Trigonal SrMgNBr from first principles

SrMgNBr was built from SrCaNI (R-3m; itself a constructed crystal) by replacing I by Br, then replacing Ca by Mg.

Method
Structure relaxed by r2SCAN in our DFT code. Also run on that structure: the hybrid HSE06 (VASP). Relaxed separately: PBEsol (our DFT code).

Computing times, on virtual CPUs of a shared Intel Xeon server
Method | k-points | One run
r2SCAN (our DFT code) | 7×7×7 | 61 s on 1 CPU
PBEsol (our DFT code) | 7×7×7 | 47 s on 1 CPU
r2SCAN+D3(BJ) (our DFT code) | 7×7×7 | 27 s on 1 CPU
TASK (VASP) | 7×7×7 | not given
DD-PBE0 (VASP) | 4×4×4 | not given
HSE06 (VASP) | 4×4×4 | not given
One run is the wall time to compute the 8-atom cell from scratch, at fixed geometry with those k-points, plus any analysis of its bands, orbitals and charges, which differs between methods. One run of DD-PBE0 (VASP) leaves out the run for its permittivity.

The formation energy's elemental references include the Br2 molecule.

Structure
data_SrMgNBr
_symmetry_space_group_name_H-M 'R-3m'
_symmetry_Int_Tables_number 166
_cell_length_a 3.639
_cell_length_b 3.639
_cell_length_c 40.929
_cell_angle_alpha 90
_cell_angle_beta 90
_cell_angle_gamma 120
loop_
_atom_site_label
_atom_site_fract_x
_atom_site_fract_y
_atom_site_fract_z
N1 0 0 0.2596
Mg1 0 0 0.3836
Sr1 0 0 0.1074
Br1 0 0 0
Br2 0 0 0.5

Sr has 3 Br at 3.21 and 3 N at 2.51 Å; Mg has 3 Br at 2.94 and 3 N at 2.31 Å.

Properties
Band gap (eV): r2SCAN gives 2.60, HSE06 gives 3.07, PBEsol gives 2.08
Formation energy (eV/atom): r2SCAN gives −1.286, PBEsol gives −1.183
Volume per atom (Å³): r2SCAN gives 19.55, PBEsol gives 19.12
Mean static permittivity: PBEsol gives 17.2
Bulk modulus (GPa): PBEsol gives 61
Harmonic-mean electron mass (m_e): r2SCAN gives 0.249, PBEsol gives 0.221

In r2SCAN the gap is direct; the valence edge is mainly N p; the conduction edge is mainly Sr s, N s and Mg s. TASK in the program VASP disagrees on the band gap, giving 3.84 eV.

Stability
At 0 K, r2SCAN finds no imaginary vibration at the zone centre.